Relaxed surfaces of VMg4O5 (R-3m)

Miller indices refer to the conventional cell with roughly a = 3.0 Å, c = 73.8 Å. A slab's termination, or an adsorbate's site, needn't be the most stable one. Unless it was free, the lattice is the bulk crystal's, which may come from another functional.

A (0001) slab (32 Mg, 40 O and 8 V atoms), relaxed in r2SCAN+U with the first 48 atoms held:
80
Lattice="5.171 0 0 0 5.9443 0 0 0 37.8374" pbc="T T F"
O 4.279 1.488 12.288
O 1.694 2.97 12.288
O 4.279 4.461 12.288
O 1.694 5.942 12.288
Mg 3.418 0.001 13.5
Mg 0.833 1.486 13.5
Mg 3.418 2.973 13.5
Mg 0.833 4.458 13.5
O 5.143 0 14.713
O 2.558 1.486 14.713
O 5.143 2.972 14.713
O 2.558 4.458 14.713
Mg 1.697 0 15.926
Mg 4.283 1.486 15.926
Mg 1.697 2.972 15.926
Mg 4.283 4.458 15.926
O 3.422 0 17.139
O 0.836 1.486 17.139
O 3.422 2.972 17.139
O 0.836 4.458 17.139
Mg 5.147 0 18.352
Mg 2.561 1.486 18.352
Mg 5.147 2.972 18.352
Mg 2.561 4.458 18.352
O 1.701 0 19.565
O 4.286 1.486 19.565
O 1.701 2.972 19.565
O 4.286 4.458 19.565
Mg 3.426 0 20.778
Mg 0.84 1.486 20.778
Mg 3.426 2.972 20.778
Mg 0.84 4.458 20.778
O 5.15 0 21.991
O 2.565 1.486 21.991
O 5.15 2.972 21.991
O 2.565 4.458 21.991
Mg 1.704 0 23.204
Mg 4.29 1.486 23.204
Mg 1.704 2.972 23.204
Mg 4.29 4.458 23.204
O 3.429 0 24.417
O 0.844 1.486 24.417
O 3.429 2.972 24.417
O 0.844 4.458 24.417
Mg 5.154 0.001 25.63
Mg 2.568 1.486 25.63
Mg 5.154 2.973 25.63
Mg 2.568 4.458 25.63
O 0.005 0.015 7.686
O 2.591 1.472 7.686
O 0.005 2.987 7.686
O 2.591 4.444 7.686
V 1.696 0.002 8.497
V 4.282 1.484 8.497
V 1.696 2.974 8.497
V 4.282 4.456 8.497
O 0.827 1.488 9.888
O 3.413 2.97 9.888
O 0.827 4.46 9.888
O 3.413 5.942 9.888
Mg 5.14 0.001 11.073
Mg 2.554 1.485 11.073
Mg 5.14 2.974 11.073
Mg 2.554 4.457 11.073
O 1.708 0 26.843
O 4.293 1.486 26.843
O 1.708 2.972 26.843
O 4.293 4.458 26.843
Mg 0.847 1.493 28.057
Mg 3.432 2.965 28.057
Mg 0.847 4.465 28.057
Mg 3.432 5.937 28.057
O 5.155 0.018 29.24
O 2.57 1.468 29.24
O 5.155 2.99 29.24
O 2.57 4.44 29.24
V 1.704 0.026 30.575
V 4.29 1.46 30.575
V 1.704 2.998 30.575
V 4.29 4.432 30.575

A (0001) slab (32 Mg, 40 O and 8 V atoms), relaxed in r2SCAN+U:
80
Lattice="5.171 0 0 0 5.9443 0 0 0 39.1303" pbc="T T F"
O 2.61 4.471 7.683
O 0.025 5.93 7.677
V 1.722 0.03 8.5
V 4.276 1.494 8.548
V 1.687 2.962 8.549
V 4.308 4.428 8.503
O 3.393 0.045 9.89
O 0.852 1.459 9.886
O 3.436 2.992 9.886
O 0.804 4.409 9.891
Mg 2.553 1.499 11.077
Mg 5.138 2.954 11.077
Mg 2.551 4.462 11.067
Mg 5.137 5.936 11.068
O 4.279 1.485 12.288
O 1.693 2.97 12.287
O 4.274 4.458 12.286
O 1.689 5.94 12.286
Mg 0.831 1.483 13.501
Mg 3.417 2.973 13.501
Mg 0.831 4.457 13.498
Mg 3.416 5.942 13.499
O 2.556 1.485 14.712
O 5.142 2.971 14.712
O 2.556 4.457 14.713
O 5.141 5.943 14.713
Mg 4.281 1.485 15.926
Mg 1.696 2.971 15.926
Mg 4.282 4.458 15.926
Mg 1.696 5.943 15.926
O 3.421 -0.001 17.139
O 0.836 1.485 17.139
O 3.421 2.971 17.139
O 0.836 4.458 17.139
Mg 5.146 0 18.352
Mg 2.561 1.486 18.352
Mg 5.146 2.972 18.352
Mg 2.561 4.458 18.352
O 1.701 0 19.565
O 4.286 1.486 19.565
O 1.701 2.972 19.565
O 4.286 4.458 19.565
Mg 3.426 0 20.778
Mg 0.84 1.486 20.778
Mg 3.426 2.972 20.778
Mg 0.84 4.459 20.778
O 5.151 0.001 21.992
O 2.566 1.487 21.991
O 5.151 2.973 21.991
O 2.566 4.459 21.992
Mg 1.706 0.001 23.205
Mg 4.291 1.487 23.204
Mg 1.705 2.973 23.204
Mg 4.291 4.459 23.205
O 3.431 0.001 24.418
O 0.845 1.488 24.417
O 3.431 2.973 24.417
O 0.845 4.459 24.418
Mg 5.155 0.003 25.629
Mg 2.571 1.488 25.632
Mg 5.156 2.973 25.632
Mg 2.57 4.458 25.629
O 1.708 0.001 26.843
O 4.298 1.49 26.845
O 1.713 2.972 26.845
O 4.294 4.46 26.843
Mg 0.85 1.494 28.062
Mg 3.435 2.968 28.063
Mg 0.849 4.476 28.053
Mg 3.433 5.931 28.054
O 5.135 0.027 29.244
O 2.594 1.441 29.24
O 0.012 3.021 29.239
O 2.551 4.438 29.244
V 4.265 1.456 30.63
V 1.678 3.002 30.627
V 4.3 4.468 30.581
V 1.711 5.937 30.583
O 3.377 2.959 31.447
O 0.791 1.5 31.453

A (11-20) slab (64 Mg, 80 O and 16 V atoms), relaxed in r2SCAN+U:
160
Lattice="5.171 0 0 1.7696 24.5703 0 0 0 25.1206" pbc="T T F"
V 3.288 1.208 7.194
V 3.652 23.363 7.194
O 3.35 4.941 7.401
O 5.124 7.396 7.411
O 1.713 9.842 7.414
O 3.47 12.285 7.415
O 5.227 14.729 7.414
O 1.817 17.174 7.411
O 3.591 19.629 7.401
O 0 0 7.469
O 1.536 2.469 7.491
Mg 5.049 3.704 7.471
Mg 1.656 6.173 7.49
Mg 3.42 8.621 7.495
Mg 5.178 11.064 7.498
Mg 1.763 13.506 7.498
Mg 3.521 15.95 7.495
Mg 5.285 18.397 7.49
Mg 1.891 20.866 7.471
O 5.404 22.102 7.491
Mg 2.503 3.715 8.75
Mg 4.438 20.855 8.75
O 2.586 0 8.756
V 0.761 1.201 8.843
O 4.235 2.526 8.804
O 0.786 4.95 8.809
Mg 4.248 6.169 8.752
O 2.544 7.396 8.817
Mg 0.836 8.619 8.763
O 4.3 9.841 8.823
Mg 2.592 11.063 8.766
O 0.885 12.285 8.824
Mg 4.348 13.507 8.766
O 2.64 14.729 8.823
Mg 6.105 15.951 8.763
O 4.397 17.174 8.817
Mg 2.693 18.401 8.752
O 6.155 19.62 8.809
O 2.705 22.044 8.804
V 6.18 23.37 8.843
V 3.421 1.282 10.268
O 1.669 2.548 10.34
Mg 5.117 3.765 10.336
O 3.393 4.971 10.331
O 5.14 7.406 10.337
O 1.719 9.845 10.339
O 3.47 12.285 10.34
O 5.222 14.726 10.339
O 1.801 17.164 10.337
O 3.547 19.599 10.331
Mg 1.824 20.806 10.336
O 5.272 22.023 10.34
V 3.52 23.289 10.268
O 0 0 10.419
Mg 1.681 6.191 10.352
Mg 3.429 8.626 10.359
Mg 5.18 11.065 10.361
Mg 1.761 13.505 10.361
Mg 3.511 15.944 10.359
Mg 5.26 18.379 10.352
O 2.586 0 11.747
O 4.288 2.588 11.785
Mg 2.545 3.776 11.798
O 0.822 4.976 11.811
Mg 4.274 6.197 11.798
O 2.558 7.409 11.813
Mg 0.846 8.629 11.8
O 4.306 9.846 11.814
Mg 2.595 11.066 11.801
O 0.885 12.285 11.814
Mg 4.346 13.504 11.801
O 2.635 14.724 11.814
Mg 6.095 15.941 11.8
O 4.382 17.161 11.813
Mg 2.667 18.373 11.798
O 6.119 19.594 11.811
Mg 4.396 20.794 11.798
O 2.653 21.982 11.785
V 0.854 1.288 11.901
V 6.087 23.282 11.901
V 3.44 1.288 13.221
V 3.501 23.282 13.221
O 1.702 2.588 13.337
Mg 5.131 3.776 13.324
O 3.407 4.976 13.31
Mg 1.688 6.197 13.324
O 5.144 7.409 13.308
Mg 3.432 8.629 13.322
O 1.72 9.846 13.307
Mg 5.181 11.066 13.321
O 3.47 12.285 13.307
Mg 1.76 13.504 13.321
O 5.221 14.724 13.307
Mg 3.509 15.941 13.322
O 1.797 17.161 13.308
Mg 5.253 18.373 13.324
O 3.533 19.594 13.31
Mg 1.81 20.794 13.324
O 5.238 21.982 13.337
O 0 0 13.374
O 2.586 0 14.703
O 4.254 2.548 14.782
Mg 2.531 3.765 14.786
O 0.808 4.971 14.79
Mg 4.267 6.191 14.769
O 2.555 7.406 14.785
Mg 0.844 8.626 14.763
O 4.304 9.845 14.783
Mg 2.594 11.065 14.76
O 0.885 12.285 14.782
Mg 4.346 13.505 14.76
O 2.636 14.726 14.783
Mg 6.097 15.944 14.763
O 4.386 17.164 14.785
Mg 2.674 18.379 14.769
O 6.133 19.599 14.79
Mg 4.409 20.806 14.786
O 2.686 22.023 14.782
V 0.835 1.282 14.854
V 6.106 23.289 14.854
V 3.346 1.201 16.279
O 1.65 2.527 16.318
O 3.372 4.95 16.313
O 5.13 7.396 16.304
O 1.715 9.842 16.299
O 3.47 12.285 16.297
O 5.226 14.729 16.299
O 1.811 17.174 16.304
O 3.569 19.62 16.313
O 5.291 22.044 16.318
V 3.594 23.37 16.279
O 0 0 16.366
Mg 5.089 3.715 16.372
Mg 1.663 6.169 16.369
Mg 3.421 8.619 16.358
Mg 5.178 11.063 16.355
Mg 1.763 13.507 16.355
Mg 3.52 15.951 16.358
Mg 5.278 18.401 16.369
Mg 1.852 20.855 16.372
O 4.122 2.468 17.631
Mg 4.242 6.173 17.631
Mg 0.834 8.621 17.627
Mg 2.592 11.064 17.624
Mg 4.348 13.506 17.624
Mg 6.106 15.949 17.627
Mg 2.699 18.397 17.631
O 2.819 22.102 17.631
O 2.586 0 17.652
Mg 2.464 3.704 17.65
O 0.765 4.941 17.721
O 2.538 7.396 17.711
O 4.299 9.842 17.707
O 0.885 12.285 17.706
O 2.642 14.729 17.707
O 4.402 17.174 17.711
O 6.176 19.629 17.721
Mg 4.477 20.866 17.65
V 0.703 1.207 17.928
V 6.237 23.363 17.928

A (01-12) slab (64 Mg, 80 O and 16 V atoms), relaxed in r2SCAN+U with the first 60 atoms held:
160
Lattice="5.9443 0 0 0 24.634 0 0 0 24.8989" pbc="T T F"
Mg 2.969 3.415 10.63
Mg 5.941 3.415 10.63
Mg 1.486 15.575 10.654
Mg 4.458 15.575 10.654
O 0 7.045 10.895
O 2.972 7.045 10.895
O 1.488 19.204 10.919
O 4.461 19.204 10.919
Mg 0 10.674 11.16
Mg 2.972 10.674 11.16
V 1.565 22.909 11.177
V 4.537 22.909 11.177
O 1.452 2.17 11.404
O 4.424 2.17 11.404
O 0 14.303 11.425
O 2.972 14.303 11.425
Mg 1.486 5.773 11.666
Mg 4.458 5.773 11.666
Mg 0.001 17.932 11.69
Mg 2.973 17.932 11.69
O 1.486 9.402 11.931
O 4.458 9.402 11.931
O 0.034 21.535 11.953
O 3.006 21.535 11.953
V 2.893 0.796 12.179
V 5.865 0.796 12.179
Mg 1.486 13.031 12.196
Mg 4.458 13.031 12.196
O 2.97 4.502 12.438
O 5.942 4.502 12.438
O 1.486 16.661 12.461
O 4.458 16.661 12.461
Mg 0 8.131 12.703
Mg 2.972 8.131 12.703
Mg 1.489 20.29 12.726
Mg 4.461 20.29 12.726
O 0 11.76 12.968
O 2.972 11.76 12.968
O 1.409 24.077 12.968
O 4.382 24.077 12.968
Mg 1.489 3.229 13.209
Mg 4.461 3.229 13.209
Mg 0 15.389 13.233
Mg 2.972 15.389 13.233
O 1.486 6.859 13.474
O 4.458 6.859 13.474
O 2.97 19.018 13.498
O 5.942 19.018 13.498
Mg 1.486 10.488 13.739
Mg 4.458 10.488 13.739
V 2.893 22.724 13.756
V 5.865 22.724 13.756
O 0.034 1.984 13.982
O 3.006 1.984 13.982
O 1.486 14.117 14.004
O 4.458 14.117 14.004
Mg 0.001 5.587 14.245
Mg 2.973 5.587 14.245
Mg 1.486 17.746 14.269
Mg 4.458 17.746 14.269
O 0.012 4.434 7.367
O 1.486 16.721 7.381
Mg 0 8.27 7.711
Mg 2.973 8.303 7.702
Mg 1.485 20.517 7.673
Mg 4.459 20.573 7.678
O 2.974 11.983 7.931
O 5.942 11.99 7.932
O 1.461 24.178 8.022
Mg 1.353 3.345 8.14
Mg 4.589 3.372 8.127
Mg 0.15 15.536 8.11
Mg 2.824 15.538 8.111
O 4.429 24.247 8.088
O 1.506 7.159 8.306
O 4.44 7.156 8.302
O 2.996 19.458 8.361
O 5.921 19.459 8.364
V 2.958 23.114 8.473
V 5.93 23.121 8.483
Mg 1.484 11.002 8.564
Mg 4.46 10.998 8.557
O 2.996 2.357 8.759
Mg 0.004 5.795 8.827
O 4.459 14.688 8.789
Mg 1.488 17.967 8.882
O 5.912 2.153 8.982
O 1.487 14.46 9.017
Mg 2.973 6.001 9.192
Mg 4.46 18.142 9.196
O 2.976 9.478 9.287
O 5.942 9.48 9.269
O 1.48 21.785 9.338
O 4.445 21.799 9.355
Mg 0.006 13.167 9.502
Mg 2.967 13.165 9.499
V 1.567 0.914 9.551
V 4.46 0.918 9.596
O 1.522 4.627 9.801
O 4.422 4.636 9.803
O 3 16.908 9.864
O 5.919 16.908 9.865
Mg 1.467 8.323 10.171
Mg 4.479 8.32 10.17
Mg 0.028 20.425 10.189
Mg 2.959 20.425 10.188
O 4.459 11.931 10.442
O 0.038 24.244 10.373
O 3.039 24.23 10.387
O 1.485 11.891 10.459
O 2.973 9.268 14.438
O 5.944 9.228 14.457
O 1.446 21.4 14.536
O 4.409 21.444 14.523
Mg 2.989 12.838 14.698
Mg 5.927 12.84 14.699
V 1.573 0.635 14.759
V 4.521 0.632 14.752
O 1.465 4.253 15.032
O 4.489 4.254 15.031
O 0.034 16.479 15.088
O 2.936 16.479 15.088
Mg 1.491 8.007 15.429
Mg 4.453 8.001 15.415
Mg 2.957 20.171 15.411
Mg 5.933 20.173 15.41
O 1.483 11.681 15.568
O 4.46 11.683 15.602
O 0.057 23.914 15.585
O 3.026 23.918 15.593
Mg 0.001 3.007 15.716
Mg 1.485 15.168 15.705
O 2.971 6.706 15.889
O 4.452 18.935 15.936
Mg 2.975 3.173 16.043
Mg 4.457 15.362 16.046
O 0.002 6.48 16.116
O 1.482 18.75 16.153
Mg 2.979 10.14 16.317
Mg 5.938 10.143 16.324
V 4.446 22.596 16.44
O 1.432 1.734 16.542
O 4.46 1.731 16.537
V 1.474 22.601 16.455
O 0.024 13.962 16.624
O 2.947 13.96 16.623
Mg 1.636 5.611 16.782
Mg 4.31 5.622 16.789
Mg 3.109 17.766 16.776
Mg 5.8 17.768 16.776
O 2.958 21.55 16.895
O 5.932 21.549 16.893
O 1.486 9.236 16.981
O 4.46 9.207 16.971
Mg 1.485 12.817 17.126
Mg 4.458 12.877 17.124
V 2.956 0.507 17.315
V 5.926 0.469 17.315
O 2.975 4.442 17.521
O 4.455 16.651 17.54

A (01-12) slab (64 Mg, 80 O and 16 V atoms, net moment 2 μB), relaxed in r2SCAN+U with the first 60 atoms held:
160
Lattice="5.9443 0 0 0 24.634 0 0 0 24.8989" pbc="T T F"
Mg 2.969 3.415 10.63
Mg 5.941 3.415 10.63
Mg 1.486 15.575 10.654
Mg 4.458 15.575 10.654
O 0 7.045 10.895
O 2.972 7.045 10.895
O 1.488 19.204 10.919
O 4.461 19.204 10.919
Mg 0 10.674 11.16
Mg 2.972 10.674 11.16
V 1.565 22.909 11.177
V 4.537 22.909 11.177
O 1.452 2.17 11.404
O 4.424 2.17 11.404
O 0 14.303 11.425
O 2.972 14.303 11.425
Mg 1.486 5.773 11.666
Mg 4.458 5.773 11.666
Mg 0.001 17.932 11.69
Mg 2.973 17.932 11.69
O 1.486 9.402 11.931
O 4.458 9.402 11.931
O 0.034 21.535 11.953
O 3.006 21.535 11.953
V 2.893 0.796 12.179
V 5.865 0.796 12.179
Mg 1.486 13.031 12.196
Mg 4.458 13.031 12.196
O 2.97 4.502 12.438
O 5.942 4.502 12.438
O 1.486 16.661 12.461
O 4.458 16.661 12.461
Mg 0 8.131 12.703
Mg 2.972 8.131 12.703
Mg 1.489 20.29 12.726
Mg 4.461 20.29 12.726
O 0 11.76 12.968
O 2.972 11.76 12.968
O 1.409 24.077 12.968
O 4.382 24.077 12.968
Mg 1.489 3.229 13.209
Mg 4.461 3.229 13.209
Mg 0 15.389 13.233
Mg 2.972 15.389 13.233
O 1.486 6.859 13.474
O 4.458 6.859 13.474
O 2.97 19.018 13.498
O 5.942 19.018 13.498
Mg 1.486 10.488 13.739
Mg 4.458 10.488 13.739
V 2.893 22.724 13.756
V 5.865 22.724 13.756
O 0.034 1.984 13.982
O 3.006 1.984 13.982
O 1.486 14.117 14.004
O 4.458 14.117 14.004
Mg 0.001 5.587 14.245
Mg 2.973 5.587 14.245
Mg 1.486 17.746 14.269
Mg 4.458 17.746 14.269
O 0.011 4.443 7.364
O 1.486 16.719 7.378
Mg 0 8.273 7.732
Mg 2.973 8.311 7.725
Mg 1.487 20.517 7.671
Mg 4.46 20.572 7.676
O 2.974 11.968 7.929
O 5.942 11.98 7.932
O 1.461 24.18 8.027
Mg 1.355 3.352 8.135
Mg 4.595 3.368 8.126
Mg 0.15 15.535 8.108
Mg 2.824 15.538 8.11
O 4.429 24.224 8.068
O 1.507 7.165 8.293
O 4.439 7.162 8.291
O 2.997 19.456 8.361
O 5.922 19.456 8.363
V 2.959 23.111 8.47
V 5.931 23.12 8.48
Mg 1.483 11.015 8.567
Mg 4.461 11.011 8.56
O 2.991 2.363 8.754
Mg 0.004 5.793 8.827
O 4.459 14.687 8.787
Mg 1.487 17.967 8.879
O 5.931 2.167 8.977
O 1.487 14.458 9.015
Mg 2.973 5.998 9.192
Mg 4.46 18.142 9.195
O 2.976 9.474 9.296
O 5.942 9.476 9.276
O 1.48 21.782 9.344
O 4.448 21.794 9.358
Mg 0.006 13.165 9.496
Mg 2.967 13.162 9.492
V 1.566 0.915 9.554
V 4.465 0.916 9.581
O 1.524 4.636 9.8
O 4.423 4.641 9.801
O 2.999 16.908 9.863
O 5.919 16.908 9.864
Mg 1.467 8.326 10.181
Mg 4.478 8.322 10.18
Mg 0.028 20.424 10.185
Mg 2.959 20.424 10.184
O 4.459 11.93 10.442
O 0.043 24.24 10.378
O 3.033 24.221 10.386
O 1.485 11.89 10.459
O 2.973 9.268 14.437
O 5.943 9.228 14.455
O 4.415 21.443 14.53
O 1.442 21.431 14.568
V 4.515 0.636 14.748
Mg 2.99 12.838 14.713
Mg 5.926 12.841 14.714
V 1.574 0.632 14.754
O 1.463 4.251 15.032
O 4.485 4.251 15.03
O 0.036 16.49 15.085
O 2.935 16.489 15.085
Mg 1.491 8 15.412
Mg 4.453 7.995 15.404
Mg 2.969 20.163 15.422
Mg 5.936 20.164 15.424
O 1.483 11.674 15.59
O 4.461 11.677 15.618
O 0.058 23.891 15.566
O 3.038 23.884 15.558
Mg 5.938 3.011 15.717
Mg 1.486 15.164 15.702
O 2.97 6.705 15.883
O 4.456 18.937 15.943
Mg 4.458 15.352 16.04
Mg 2.973 3.17 16.058
O 5.944 6.477 16.11
O 1.485 18.761 16.153
Mg 2.976 10.146 16.323
Mg 5.941 10.151 16.33
V 1.522 22.545 16.442
V 4.482 22.61 16.434
O 1.414 1.731 16.531
O 4.443 1.727 16.544
O 0.023 13.973 16.603
O 2.949 13.971 16.602
Mg 1.634 5.618 16.784
Mg 4.307 5.626 16.791
Mg 3.11 17.756 16.774
Mg 5.804 17.756 16.774
O 2.965 21.547 16.935
O 0.026 21.554 16.921
O 1.485 9.201 16.973
O 4.46 9.185 16.967
Mg 1.486 12.835 17.156
Mg 4.458 12.886 17.155
V 2.863 0.442 17.265
V 5.893 0.468 17.263
O 2.971 4.449 17.524
O 4.457 16.647 17.536
